Relaxed surfaces of Ni3PdSi4 (P21/m)

Miller indices refer to the conventional cell with roughly a = 5.3 Å, b = 3.3 Å, c = 11.6 Å, beta = 90.3°. A slab's termination, or an adsorbate's site, needn't be the most stable one. Unless it was free, the lattice is the bulk crystal's, which may come from another functional.

A (012) slab (24 Ni, 8 Pd and 32 Si atoms), relaxed in r2SCAN:
64
Lattice="5.2471 0 0 -0.0555 13.2995 0 0 0 25.0372" pbc="T T F"
Si 4.198 1.43 7.344
Si 3.432 11.244 7.296
Si 3.416 4.886 7.398
Si 4.293 8.03 7.459
Pd 5.188 12.671 8.002
Ni 2.608 2.805 8.216
Ni 2.589 9.336 8.18
Pd 5.175 3.457 8.265
Ni 5.183 6.128 8.284
Ni 2.683 0.048 8.389
Ni 5.127 9.979 8.407
Ni 2.657 6.776 8.521
Si 0.992 1.411 8.991
Si 1.661 11.309 8.988
Si 1.658 4.837 9.128
Si 0.921 8.08 9.134
Si 3.541 9.825 10.13
Si 4.153 13.271 10.099
Si 3.528 3.404 10.171
Si 4.248 6.645 10.236
Ni 2.571 1.374 10.841
Ni 0.009 4.697 10.933
Ni 2.543 7.934 10.979
Pd 0 11.258 10.953
Ni 2.621 11.844 11.125
Pd 5.208 1.915 11.235
Ni 5.21 8.515 11.249
Ni 2.618 5.279 11.255
Si 1.674 3.341 12.018
Si 0.917 6.578 12.042
Si 1.742 9.854 12.026
Si 1.083 13.231 12.013
Si 3.45 1.745 13.011
Si 4.275 5.021 12.996
Si 3.517 8.258 13.019
Si 4.053 11.668 13.024
Ni 5.228 3.084 13.788
Ni 2.574 6.32 13.782
Pd -0.016 9.684 13.802
Ni 2.515 13.055 13.913
Pd 5.192 0.341 14.085
Ni 2.649 3.665 14.058
Ni 5.182 6.902 14.104
Ni 2.621 10.225 14.196
Si 0.943 4.954 14.801
Si 1.651 1.774 14.908
Si 1.663 8.195 14.866
Si 0.983 11.628 14.938
Si 4.271 3.52 15.903
Si 3.533 6.763 15.91
Si 3.531 0.291 16.049
Si 4.2 10.188 16.046
Ni 2.535 4.823 16.517
Ni 0.065 1.621 16.63
Ni 2.508 11.551 16.648
Ni 0.008 5.472 16.753
Pd 0.017 8.142 16.773
Ni 2.584 8.794 16.821
Ni 2.602 2.263 16.857
Pd 5.195 12.228 17.035
Si 0.899 3.57 17.578
Si 1.775 6.713 17.639
Si 1.759 0.355 17.741
Si 0.994 10.169 17.693

A (212) slab (36 Ni, 12 Pd and 48 Si atoms), relaxed in r2SCAN:
96
Lattice="8.5296 0 0 -3.262 12.212 0 0 0 25.2169" pbc="T T F"
Si 1.924 2.934 7.299
Si 4.601 9.136 7.376
Pd 7.26 0.078 7.698
Si 6.001 4.804 7.708
Si 3.627 5.619 7.662
Si 0.27 10.553 7.678
Si -2.113 11.574 7.656
Ni 4.098 3.302 7.765
Ni -1.688 9.306 7.781
Pd -0.168 3.986 7.912
Ni 1.402 6.31 7.869
Ni 2.875 0.905 7.958
Ni 5.531 7.048 8.035
Ni 2.568 9.954 8.001
Si 5.216 1.358 8.094
Si -0.56 7.427 8.276
Si 7.865 1.969 8.977
Si 1.894 8.128 9.031
Ni 1.562 2.664 9.631
Ni -1.323 5.687 9.62
Pd 1.323 11.69 9.588
Pd 5.953 3.264 9.726
Si 3.475 4.073 9.74
Si 1.041 5.041 9.688
Ni 4.228 8.68 9.661
Si -2.387 9.982 9.739
Si 3.744 10.97 9.685
Ni 0.418 0.161 9.824
Ni 0.04 9.27 9.808
Ni 3.03 6.33 9.906
Si 2.643 0.753 10.207
Si 5.332 6.801 10.311
Si 5.264 1.361 11.041
Si -0.707 7.479 10.984
Ni 7.559 1.966 11.425
Ni 1.646 7.977 11.475
Si 6.973 4.362 11.601
Ni 4.621 4.997 11.557
Si 1.115 10.248 11.639
Pd -1.253 11.015 11.558
Pd 3.267 2.593 11.741
Si 0.867 3.403 11.692
Ni 5.929 8.599 11.712
Si 3.525 9.279 11.696
Ni 0.365 5.655 11.818
Ni 2.989 11.675 11.8
Si -0.002 0.055 12.132
Si 2.712 6.12 12.251
Si 5.207 6.8 12.966
Si 2.653 0.653 13.085
Ni 4.93 1.245 13.417
Ni -0.977 7.265 13.399
Si 4.393 3.641 13.521
Ni 1.989 4.321 13.505
Si -1.479 9.517 13.525
Pd 4.651 10.327 13.476
Si 6.804 2.672 13.578
Si 0.946 8.558 13.616
Pd 0.642 1.905 13.659
Ni 6.273 4.943 13.742
Ni 3.297 7.923 13.66
Ni 0.359 10.955 13.792
Si 0.096 5.441 14.233
Si 2.654 11.559 14.176
Si 2.587 6.119 14.906
Si 5.275 12.167 15.01
Ni 4.888 6.591 15.311
Ni 2.233 0.548 15.393
Ni -0.651 3.65 15.409
Si 4.175 1.95 15.532
Si 1.776 2.938 15.478
Si -1.652 7.879 15.529
Si 4.444 8.847 15.477
Pd 1.966 9.656 15.491
Pd 6.596 1.23 15.629
Ni 3.691 4.24 15.556
Ni 0.711 7.233 15.597
Ni -2.173 10.256 15.586
Si 6.024 4.792 16.186
Si 0.053 10.951 16.24
Si -0.051 5.493 16.941
Si 2.702 11.562 17.123
Ni 5.351 2.966 17.216
Ni 2.388 5.872 17.182
Ni 6.516 6.61 17.348
Pd -0.443 8.934 17.305
Ni 5.044 12.016 17.259
Ni 1.077 3.614 17.436
Pd 3.921 0.63 17.519
Si 7.649 2.367 17.539
Si 1.918 8.116 17.509
Ni 3.821 9.618 17.452
Si 1.502 1.346 17.561
Si 4.292 7.301 17.555
Si 3.317 3.784 17.841
Si -2.535 9.986 17.918

A (21-3) slab (36 Ni, 12 Pd and 48 Si atoms), relaxed in r2SCAN:
96
Lattice="8.5296 0 0 0.5428 13.0238 0 0 0 25.4477" pbc="T T F"
Si 5.234 1.912 7.717
Ni 7.387 2.897 7.671
Si 4.851 9.929 7.664
Pd 5.723 12.5 7.782
Ni 7.055 10.262 8.02
Si 7.294 5.032 8.085
Si 0.474 9.102 8.166
Si 6.535 8.01 8.271
Ni 2.699 9.654 8.308
Si 8.164 12.222 8.263
Ni 4.255 7.612 8.41
Pd 1.106 4.363 8.645
Ni 8.456 6.861 8.688
Si 0.535 1.942 8.834
Si 2.293 6.468 8.921
Si 1.948 11.666 8.881
Si 3.221 3.01 8.955
Ni 5.495 3.729 9.045
Ni 6.823 1.178 9.277
Pd 2.568 0.66 9.421
Si 4.696 5.79 9.656
Ni 4.347 11.2 9.682
Ni 8.66 10.618 10.038
Si 4.926 0.137 10.078
Ni 1.507 8.323 10.135
Si 3.829 8.982 10.125
Si 6.315 9.964 10.083
Ni 5.795 7.754 10.498
Pd 7.035 5.311 10.589
Ni 2.844 4.659 10.672
Ni 4.222 2.23 10.926
Si 6.507 2.913 10.88
Si 0.553 4.013 10.936
Si 7.931 12.589 10.874
Si 8.144 7.377 10.952
Pd 8.526 1.631 11.308
Ni 1.776 12.156 11.387
Si 2.055 6.655 11.631
Si 2.353 1.148 11.832
Si 3.671 10.902 11.815
Ni 6.028 11.582 11.752
Si 1.212 9.911 11.875
Ni 7.386 9.272 11.987
Pd 4.466 6.204 12.239
Ni 3.121 8.644 12.26
Si 3.807 3.853 12.542
Si 4.763 0.543 12.633
Ni 8.716 5.627 12.631
Ni 1.544 3.18 12.817
Si 5.497 8.264 12.815
Si 6.454 4.954 12.906
Ni 7.139 0.163 13.187
Pd 5.795 2.603 13.209
Ni 3.417 12.559 13.46
Si 7.907 7.659 13.616
Si 7.133 10.928 13.633
Si 1.062 11.92 13.573
Ni 4.775 10.249 13.696
Si 8.205 2.152 13.817
Pd 1.734 7.176 14.139
Ni 0.498 9.674 14.061
Si 2.117 1.43 14.496
Si 1.178 4.794 14.512
Ni 6.038 6.577 14.522
Si 3.754 5.894 14.567
Si 2.873 9.242 14.573
Ni 7.417 4.148 14.776
Ni 4.466 1.053 14.95
Pd 3.226 3.496 14.858
Ni 0.224 0.484 15.313
Si 6.974 12.849 15.322
Si 5.335 8.67 15.37
Ni 2.144 11.213 15.409
Si 4.489 11.867 15.365
Si 5.564 3.017 15.792
Ni 6.457 10.631 15.766
Pd 7.693 8.147 16.027
Ni 3.438 7.629 16.171
Ni 4.766 5.078 16.403
Si 7.967 2.339 16.526
Si 7.039 5.797 16.493
Si 1.196 6.865 16.613
Si 8.856 10.165 16.567
Ni 1.805 1.946 16.76
Pd 0.625 4.444 16.802
Ni 6.006 1.195 17.037
Ni 8.104 12.177 17.14
Si 3.726 0.797 17.176
Si 2.639 9.609 17.185
Si 1.799 12.729 17.282
Si 2.967 3.775 17.362
Ni 3.748 11.569 17.427
Si 5.027 6.895 17.731
Pd 5.081 9.331 17.666
Ni 2.874 5.91 17.777
Si 5.953 11.902 17.783

A (014) slab (30 Ni, 10 Pd and 40 Si atoms), relaxed in r2SCAN:
80
Lattice="5.2471 0 0 -0.0555 17.6789 0 0 0 24.7901" pbc="T T F"
Si 4.24 5.151 7.3
Pd 0.095 2.997 7.421
Si 4.294 13.868 7.419
Ni 0.097 11.877 7.641
Ni 2.694 3.693 7.819
Si 1.997 1.494 7.859
Si 1.806 10.379 7.99
Ni 2.656 12.481 7.963
Si 3.397 17.289 8.156
Si 3.413 8.658 8.292
Ni 2.622 15.103 8.34
Ni 2.629 6.388 8.383
Pd 5.168 6.957 8.631
Si 1.045 4.798 8.749
Ni 5.105 15.575 8.752
Si 0.982 13.573 8.903
Pd 0.062 0.647 9.293
Si 4.017 2.69 9.317
Ni 0.018 9.6 9.403
Si 4.155 11.58 9.435
Si 1.65 16.528 9.832
Si 1.64 7.894 9.951
Ni 2.66 0.957 10.105
Ni 2.624 9.947 10.17
Si 3.527 6.106 10.431
Si 3.522 14.717 10.356
Ni 2.56 3.96 10.498
Ni 2.535 12.637 10.586
Pd 5.206 4.323 10.939
Ni 5.201 13.081 10.997
Si 1.067 2.168 11.061
Si 0.895 10.993 11.136
Si 4.273 0.319 11.546
Si 4.31 9.176 11.532
Ni 0.008 7.068 11.6
Pd -0.011 15.777 11.601
Ni 2.618 7.562 12.023
Ni 2.603 16.336 12.005
Si 1.666 5.452 12.187
Si 1.73 14.114 12.173
Si 3.462 3.565 12.617
Si 3.526 12.227 12.603
Ni 2.588 1.343 12.785
Ni 2.573 10.117 12.767
Pd 5.203 1.902 13.189
Ni 5.184 10.611 13.19
Si 0.919 17.36 13.244
Si 0.881 8.503 13.258
Si 4.297 6.686 13.654
Si 4.125 15.511 13.729
Ni -0.009 4.598 13.793
Pd -0.014 13.356 13.851
Ni 2.656 5.042 14.204
Ni 2.632 13.719 14.292
Si 1.67 2.962 14.434
Si 1.665 11.573 14.359
Ni 2.567 7.731 14.62
Ni 2.532 16.722 14.686
Si 3.551 9.785 14.839
Si 3.542 1.151 14.958
Si 1.037 6.099 15.355
Ni 5.174 8.079 15.387
Si 1.175 14.989 15.473
Pd 5.13 17.032 15.497
Si 4.209 4.105 15.887
Ni 0.087 2.104 16.038
Si 4.147 12.881 16.041
Pd 0.024 10.722 16.159
Ni 2.569 2.576 16.45
Ni 2.563 11.291 16.407
Si 1.779 9.021 16.498
Si 1.795 0.39 16.634
Ni 2.535 5.198 16.827
Si 3.386 7.3 16.8
Si 3.194 16.185 16.932
Ni 2.498 13.986 16.972
Ni 5.094 5.802 17.149
Si 0.898 3.811 17.371
Pd 5.097 14.682 17.369
Si 0.952 12.528 17.49

A (21-1) slab (36 Ni, 12 Pd and 48 Si atoms), relaxed in r2SCAN:
96
Lattice="8.5296 0 0 -2.6851 11.6514 0 0 0 27.1021" pbc="T T F"
Si 5.585 3.313 7.699
Si 2.496 0.676 7.842
Pd 0.567 2.052 7.916
Ni 4.636 1.182 7.962
Si 1.447 4.439 8.216
Ni 3.694 4.776 8.318
Si 5.836 5.591 8.364
Si 4.187 7.659 8.396
Ni -0.875 4.219 8.473
Si -0.128 6.469 8.61
Ni 6.437 7.654 8.842
Ni 2.158 6.767 8.86
Si 3.13 11.294 9.103
Si 3.655 2.732 9.233
Ni 0.816 10.818 9.232
Pd 5.061 9.856 9.285
Si 8.368 0.536 9.526
Pd 6.472 2.023 9.623
Si -0.962 9.434 9.552
Ni 1.984 1.346 10.032
Si 1.388 8.567 10.008
Ni 5.215 4.391 10.33
Ni 0.808 5.17 10.362
Si 3.258 5.646 10.433
Si 7.544 3.841 10.728
Si 5.696 6.669 10.711
Ni -0.464 7.364 10.829
Ni 3.733 7.927 10.754
Si 1.433 3.165 11.223
Ni -1.77 10.983 11.2
Si 3.234 0.047 11.315
Pd 2.532 10.293 11.3
Si 5.842 1.025 11.711
Ni -0.362 1.708 11.685
Pd 3.848 2.427 11.716
Si 4.906 9.688 11.75
Ni 6.828 5.417 12.242
Si -1.205 8.91 12.255
Ni 2.536 4.777 12.431
Si 0.601 6.112 12.448
Si 4.937 4.239 12.745
Si 3.087 7.02 12.721
Ni 1.201 8.335 12.668
Ni 5.446 7.659 12.83
Ni 4.166 11.359 13.245
Si 0.598 0.405 13.272
Si 7.359 3.368 13.284
Pd -0.087 10.667 13.395
Pd 1.207 2.782 13.707
Si 3.207 1.392 13.83
Si 2.29 10.081 13.818
Ni 5.484 2.089 13.857
Ni 4.204 5.789 14.272
Ni -0.082 5.114 14.434
Si 6.563 6.428 14.381
Si 4.713 9.209 14.357
Si 0.518 7.337 14.654
Ni -1.417 8.672 14.671
Si 2.325 4.538 14.847
Ni 2.822 8.031 14.86
Ni 4.166 0.089 15.417
Si 6.492 0.772 15.391
Si 4.743 3.76 15.352
Pd 5.801 11.021 15.386
Si 0.571 1.75 15.787
Pd 7.117 3.156 15.802
Ni 2.89 2.465 15.902
Si -0.313 10.283 15.879
Ni 5.916 5.522 16.348
Ni 1.583 6.085 16.273
Si 3.954 6.78 16.392
Si 2.105 9.608 16.374
Si 6.392 7.803 16.669
Ni 0.311 8.279 16.74
Ni 4.434 9.058 16.772
Ni 1.821 0.451 17.07
Si -0.268 4.881 17.094
Si 2.081 4.014 17.55
Pd 3.177 11.425 17.479
Si 3.967 1.262 17.576
Pd 4.588 3.593 17.818
Ni 0.304 2.631 17.87
Si 5.995 10.716 17.869
Si 6.519 2.154 17.999
Ni -1.038 6.681 18.242
Ni 3.212 5.795 18.26
Si 1.248 6.979 18.492
Ni 1.995 9.23 18.629
Si 5.462 5.789 18.706
Si 3.814 7.857 18.738
Ni 5.955 8.672 18.784
Si -0.328 9.01 18.886
Ni 7.699 0.615 19.14
Pd 0.553 11.397 19.186
Si 1.309 1.122 19.261
Si 4.065 10.136 19.403

A (21-2) slab (36 Ni, 12 Pd and 48 Si atoms), relaxed in r2SCAN:
96
Lattice="8.5296 0 0 3.1937 12.1823 0 0 0 25.4534" pbc="T T F"
Si 3.895 2.72 7.329
Si 5.712 0.003 7.634
Si 10.032 7.968 7.573
Pd 6.295 2.362 7.756
Si 3.201 6.02 7.837
Si 8.339 0.847 7.857
Si 5.646 7.012 7.898
Ni 6.721 11.376 7.919
Ni 9.458 5.588 7.953
Ni 3.715 8.294 7.959
Pd 10.866 10.669 7.995
Ni 1.986 1.634 8.123
Ni 5.057 4.736 8.096
Ni 7.884 7.564 8.186
Si 7.5 4.384 8.272
Si 4.836 10.191 8.364
Si 1.403 3.623 8.916
Si 7.256 9.487 9.039
Si 3.211 0.542 9.643
Ni 4.114 12.041 9.708
Ni 8.19 2.279 9.765
Pd 3.75 2.952 9.776
Ni 6.733 6.004 9.758
Ni 9.654 8.908 9.764
Si 5.83 1.587 9.908
Si 9.087 6.659 9.88
Si 3.064 7.621 9.947
Ni 5.449 8.31 9.934
Ni 2.533 5.378 10.023
Pd 8.461 11.346 9.968
Si 4.88 4.918 10.419
Si 10.822 10.803 10.416
Si 7.343 4.13 10.964
Si 4.708 10.125 11.068
Ni 6.9 0.52 11.625
Si 0.595 1.23 11.584
Pd 1.199 3.609 11.569
Ni 7.078 9.612 11.599
Ni 4.161 6.678 11.7
Si 6.493 7.337 11.716
Ni 5.461 2.97 11.8
Ni 2.819 8.984 11.833
Ni 8.398 6.024 11.938
Si 8.974 8.306 11.851
Pd 5.805 12.06 11.925
Si 3.185 2.267 11.988
Si 2.252 5.574 12.403
Si 8.197 11.512 12.419
Si 4.68 4.84 13.034
Si 10.625 10.778 13.051
Si 6.499 1.903 13.465
Pd 7.072 4.292 13.528
Ni 4.479 10.328 13.516
Ni 10.058 7.368 13.62
Si 3.903 8.046 13.603
Ni 4.222 1.2 13.654
Si 6.385 9.015 13.737
Ni 2.783 3.65 13.828
Ni 8.716 9.674 13.753
Pd 8.485 0.56 13.884
Si 9.088 2.94 13.869
Ni 5.799 6.74 13.855
Si 8.169 6.227 14.385
Si 2.34 0.04 14.489
Si 2.055 5.549 15.038
Si 7.997 11.434 15.035
Ni 10.344 10.974 15.431
Si 3.854 2.583 15.545
Pd 4.417 5.006 15.485
Ni 7.428 8.042 15.519
Si 9.813 8.731 15.507
Si 3.79 9.693 15.574
Pd 5.934 1.217 15.677
Ni 1.494 1.891 15.688
Ni 8.763 4.311 15.745
Ni 3.223 7.444 15.689
Ni 6.144 10.348 15.695
Si 6.473 3.628 15.81
Si 5.621 6.865 16.415
Si 8.28 0.546 16.537
Si 8.041 6.161 17.089
Si 5.377 11.968 17.181
Ni 7.697 2.536 17.331
Ni 4.993 8.788 17.267
Ni 7.821 11.616 17.357
Ni 6.156 4.976 17.535
Pd 2.011 5.683 17.458
Ni 9.163 8.058 17.495
Ni 3.419 10.764 17.501
Si 1.344 3.323 17.596
Si 7.231 9.34 17.556
Si 9.677 10.332 17.616
Pd 3.388 1.808 17.697
Si 3.972 4.167 17.82
Si 2.845 8.384 17.881
Si 5.789 1.45 18.125

A (11-3) slab (30 Ni, 10 Pd and 40 Si atoms), relaxed in r2SCAN:
80
Lattice="6.232 0 0 0.7429 14.2576 0 0 0 26.4252" pbc="T T F"
Ni 3.105 11.19 7.905
Pd 4.004 0.749 8.092
Si 4.055 3.084 8.133
Si 3.113 13.337 8.141
Si 0.786 14.154 8.108
Si 0.906 10.895 8.269
Ni 5.43 12.458 8.396
Ni 5.03 4.949 8.853
Ni 6.032 2.181 8.975
Si 5.008 7.261 8.998
Si 2.702 8.059 9.052
Si 4.808 10.312 9.096
Ni 6.611 8.891 9.207
Pd 1.071 6.32 9.333
Si 2.849 4.687 9.381
Ni 1.523 12.615 9.806
Ni 2.51 10.13 9.981
Pd 2.226 2.402 10.147
Si 0.426 4.076 10.059
Si 4.468 1.457 10.401
Si 0.727 0.555 10.482
Ni 3.736 13.971 10.457
Si 5.489 12.427 10.601
Ni 3.414 6.399 10.783
Ni 4.369 3.737 11.038
Si 0.804 9.665 11.384
Si 2.999 11.949 11.399
Si 3.232 8.608 11.541
Ni 4.716 10.401 11.474
Pd 5.608 7.774 11.566
Si 1.256 6.241 11.704
Ni 5.276 0.015 12.023
Ni 0.717 11.799 12.231
Si 4.776 5.611 12.416
Pd 0.409 4.045 12.524
Si 2.747 3.155 12.559
Ni 1.249 1.388 12.701
Si 5.17 2.191 12.759
Si 3.7 14.075 12.762
Ni 1.583 8.062 13.128
Ni 2.6 5.382 13.298
Si 5.245 11.253 13.666
Ni 2.934 12.055 13.724
Si 1.226 13.626 13.663
Pd 3.774 9.398 13.901
Si 1.437 10.289 13.866
Si 5.639 7.832 14.009
Ni 3.466 1.644 14.194
Ni 5.139 13.429 14.402
Si 2.928 7.202 14.721
Si 0.951 4.835 14.884
Pd 4.807 5.67 14.859
Si 1.184 1.495 15.027
Ni 5.699 3.043 14.952
Si 3.379 3.779 15.041
Ni 6.046 9.707 15.387
Ni 0.769 7.044 15.642
Si 4.927 1.016 15.824
Si 3.456 12.888 15.943
Si 5.947 11.987 16.024
Ni 1.19 13.73 15.969
Pd 1.958 11.041 16.279
Ni 1.673 3.313 16.444
Si 3.757 9.367 16.366
Ni 2.66 0.828 16.619
Si 1.334 8.756 17.044
Pd 3.112 7.123 17.092
Ni 3.805 4.553 17.218
Si 5.607 3.132 17.33
Si 1.481 5.385 17.373
Si 5.408 6.183 17.427
Ni 4.383 11.263 17.45
Ni 5.385 8.495 17.573
Ni 4.985 0.986 18.03
Si 3.277 2.548 18.156
Si 1.07 0.107 18.284
Si 6.36 10.359 18.292
Pd 6.411 12.694 18.334
Si 4.14 13.547 18.318
Ni 1.078 2.254 18.52

A (112) slab (30 Ni, 10 Pd and 40 Si atoms), relaxed in r2SCAN:
80
Lattice="6.232 0 0 -2.6506 12.8083 0 0 0 26.7292" pbc="T T F"
Pd 1.877 2.933 7.458
Ni 3.724 9.145 7.609
Si -0.429 3.397 7.886
Si 1.512 9.693 7.876
Si 5.783 0.149 8.184
Si 2.001 0.697 8.195
Si 3.847 7.06 8.227
Si 1.388 6.413 8.321
Ni -0.174 8.077 8.273
Ni 4.174 1.751 8.356
Si -0.783 10.345 8.504
Ni 0.915 11.932 8.502
Ni -0.829 5.53 8.61
Si 3.562 4.118 8.655
Pd 3.138 10.839 9.42
Ni 1.319 4.476 9.515
Ni 2.23 8.193 9.641
Pd 0.337 1.921 9.791
Si -0.076 8.519 10.416
Si 4.258 2.354 10.503
Ni 2.619 0.699 10.61
Ni 4.429 6.998 10.623
Si 2.114 6.245 10.84
Si 1.336 11.7 10.752
Si -0.368 5.239 10.854
Ni -0.835 10.802 10.929
Si -2.209 12.594 10.904
Ni 3.566 4.501 11.008
Si 3.734 9.153 11.157
Si 1.865 2.96 11.279
Ni -0.474 3.265 12.037
Pd 1.353 9.578 11.981
Ni 0.416 6.979 12.239
Pd 4.835 0.676 12.267
Si 2.462 1.105 12.944
Si 4.317 7.301 12.888
Ni 2.6 5.788 13.162
Ni -1.86 12.282 13.235
Si 4.044 4.043 13.336
Si -0.498 10.477 13.255
Si 0.328 4.991 13.394
Ni 3.581 9.561 13.494
Si 2.219 11.366 13.474
Ni 1.771 3.246 13.567
Si 0.054 1.733 13.841
Si 1.909 7.929 13.785
Ni 3.955 2.055 14.49
Pd -0.463 8.358 14.462
Ni 4.845 5.769 14.692
Pd 0.368 12.264 14.749
Si 2.506 6.074 15.45
Si -2.013 12.689 15.572
Ni 0.806 4.533 15.721
Si 3.93 9.248 15.826
Ni 2.555 11.04 15.8
Si 2.257 2.789 15.889
Si 4.74 3.795 15.875
Si 0.385 10.142 15.977
Ni -0.057 2.036 16.106
Ni 1.752 8.335 16.119
Si 0.113 6.68 16.227
Si 4.447 0.515 16.313
Pd 4.034 7.113 16.939
Ni 2.141 0.841 17.088
Ni 3.052 4.558 17.214
Pd -1.418 11.003 17.309
Ni 5.2 3.504 18.119
Si 0.809 4.916 18.074
Ni 0.806 9.91 18.227
Si 2.504 11.498 18.225
Si 2.983 2.621 18.408
Ni 0.197 7.283 18.373
Ni 4.545 0.957 18.457
Si 0.525 1.974 18.502
Si 2.37 8.337 18.535
Si -1.411 8.885 18.545
Si 4.8 5.637 18.844
Si 0.208 12.15 18.853
Ni -2.003 12.698 19.12
Pd 2.494 6.101 19.271

A (213) slab (36 Ni, 12 Pd and 48 Si atoms), relaxed in r2SCAN with the first 38 atoms held:
96
Lattice="8.5296 0 0 -0.6111 13.0654 0 0 0 25.2043" pbc="T T F"
Ni 5.357 11.753 10.627
Si 2.994 12.386 10.636
Si 1.186 0.321 10.762
Pd 7.316 1.104 10.798
Si 2.063 3.706 10.773
Si 2.144 9.208 10.777
Ni 3.054 1.701 11.128
Ni 4.322 4.235 11.246
Si 5.313 2.23 11.601
Pd 0.06 4.832 11.575
Si 6.19 5.615 11.611
Si 4.62 9.794 11.597
Si 3.77 6.615 11.737
Ni 1.408 7.248 11.746
Ni 5.682 7.84 12.083
Ni 6.961 10.172 12.107
Ni 2.706 10.764 12.444
Si 0.344 11.397 12.453
Pd 4.665 0.115 12.615
Si 7.942 2.716 12.589
Si 8.023 8.218 12.593
Si 6.454 12.397 12.579
Ni 0.403 0.712 12.944
Ni 1.671 3.246 13.062
Si 2.662 1.241 13.417
Pd 5.939 3.842 13.392
Si 3.539 4.625 13.428
Si 1.969 8.804 13.413
Si 1.119 5.626 13.554
Ni 7.286 6.259 13.563
Ni 3.032 6.851 13.9
Ni 4.31 9.183 13.923
Ni 0.055 9.775 14.26
Si 6.222 10.408 14.269
Si 5.291 1.727 14.406
Si 5.372 7.229 14.41
Si 3.803 11.408 14.395
Pd 1.403 12.191 14.431
Si 7.454 6.432 7.484
Ni -0.1 4.27 7.765
Ni 1.143 6.321 7.758
Si 2.154 4.199 7.903
Si 2.909 7.709 7.935
Pd 5.115 6.679 8.058
Si 0.503 8.565 8.063
Si 1.401 11.935 8.185
Ni 6.737 8.911 8.286
Ni 2.414 9.849 8.562
Ni 3.667 12.112 8.583
Si 6.264 0.267 8.733
Si 4.552 4.414 8.685
Si 4.813 10.164 8.826
Si 3.815 1.292 8.892
Pd 1.448 2.147 8.98
Ni 7.934 12.679 8.96
Ni 5.656 2.615 9.376
Ni 6.854 5.193 9.466
Si 7.223 10.686 9.619
Si 7.908 3.198 9.663
Pd 2.794 5.809 9.748
Si 0.315 6.566 9.803
Si 6.371 7.485 9.94
Ni 4.055 8.253 9.945
Ni -0.193 8.782 10.329
Ni 1.058 11.142 10.371
Ni 5.713 12.791 14.728
Ni 7.536 2.258 14.835
Pd 3.292 2.849 15.201
Si 0.91 3.625 15.237
Si 7.886 7.812 15.212
Si 7.031 4.618 15.336
Si 0.064 0.292 15.367
Ni 4.603 5.291 15.364
Ni 1.672 8.237 15.617
Ni 0.434 5.884 15.663
Ni 5.979 8.759 15.985
Si 3.6 9.573 16.153
Si 2.759 6.329 16.304
Pd 7.272 11.246 16.263
Si 2.594 0.732 16.367
Si 1.123 10.355 16.398
Ni 3.091 11.807 16.511
Ni 4.889 1.29 16.631
Pd 0.594 1.994 16.962
Si 5.251 12.428 17.037
Si 6.709 2.643 17.077
Ni 2.052 4.351 17.053
Si 5.166 6.854 17.123
Si 4.305 3.692 17.271
Ni 6.255 4.887 17.366
Ni 7.537 7.076 17.416
Ni 3.289 7.997 17.683
Si 7.397 9.337 17.731
Si -0.039 4.912 17.772
Si 1.011 8.116 17.905
Pd 5.107 10.263 17.891

A (10-2) slab (36 Ni, 12 Pd and 48 Si atoms), relaxed in r2SCAN:
96
Lattice="6.7247 0 0 0 15.512 0 0 0 25.151" pbc="T T F"
Si 0.589 14.647 7.164
Si 0.846 6.471 7.263
Si 4.27 6.87 7.264
Si 3.885 13.851 7.445
Si 0.645 10.967 7.492
Si 4.251 11.303 7.551
Ni 1.867 12.845 7.634
Si 0.881 3.931 7.868
Ni 5.99 12.866 7.875
Pd 4.239 1.223 8.01
Pd 0.877 1.412 7.975
Si 4.22 3.542 7.998
Ni 0.769 8.751 8.031
Ni 4.284 8.955 8.048
Ni 5.699 5.24 8.065
Ni 2.76 5.257 8.052
Pd 2.541 10.677 9.222
Ni 2.486 2.953 9.441
Ni 5.996 3.024 9.443
Pd 5.864 10.585 9.393
Si 2.535 8.298 9.49
Ni 0.747 14.553 9.472
Ni 4.482 14.573 9.513
Si 2.558 0.574 9.566
Ni 0.908 6.672 9.553
Ni 4.199 6.715 9.572
Si 5.912 8.207 9.57
Si 5.969 0.764 9.65
Si 2.608 13.163 9.756
Si 5.951 12.912 10.149
Si 2.572 5.139 10.294
Si 5.914 5.189 10.304
Si 4.244 3.24 10.994
Si 0.894 10.93 11.018
Si 4.163 10.907 11.048
Si 0.891 3.257 11.051
Si 4.219 7.823 11.529
Si 0.885 0.135 11.61
Si 4.274 0.142 11.608
Si 0.889 7.765 11.597
Ni 2.582 1.68 11.742
Ni 5.936 1.735 11.814
Ni 2.514 9.417 11.785
Ni 5.936 9.396 11.78
Pd 1.006 13.262 11.796
Pd 4.144 13.261 11.795
Ni 4.24 5.429 11.858
Ni 0.892 5.46 11.862
Ni 2.565 14.972 13.233
Ni 5.924 14.974 13.217
Ni 0.9 3.167 13.301
Ni 4.264 3.224 13.318
Pd 2.686 7.152 13.297
Pd 5.826 7.155 13.279
Ni 0.856 11.028 13.297
Ni 4.222 10.995 13.312
Si 2.568 4.766 13.483
Si 5.958 4.763 13.471
Si 5.898 12.641 13.472
Si 2.569 12.617 13.576
Si 2.575 1.642 14.009
Si 5.866 9.495 14.036
Si 5.924 1.675 14.118
Si 2.551 9.498 14.059
Si 0.865 15.239 14.783
Si 4.251 15.27 14.786
Si 0.911 7.504 14.944
Si 4.298 7.25 15.319
Si 0.929 4.143 15.466
Si 4.238 4.324 15.499
Si 0.853 12.203 15.519
Ni 5.885 13.701 15.491
Ni 4.156 1.945 15.632
Ni 6.167 5.843 15.559
Ni 2.434 5.866 15.618
Si 4.216 12.135 15.607
Ni 2.572 13.757 15.553
Ni 0.968 1.887 15.654
Pd 0.822 9.828 15.711
Pd 4.22 9.752 15.822
Ni 5.945 11.442 17.034
Ni 0.647 15.181 17.023
Ni 4.446 15.159 17.027
Si 5.895 1.379 17.077
Pd 2.589 3.502 17.12
Pd 5.889 3.707 17.088
Ni 2.448 11.672 17.064
Si 2.565 0.972 17.227
Ni 0.969 7.539 17.219
Ni 3.608 7.605 17.442
Si 5.875 9.041 17.509
Si 2.344 9.453 17.595
Si 5.594 6.492 17.664
Si 5.955 13.53 17.801
Si 2.526 13.962 17.838
Si 2.349 5.787 17.929
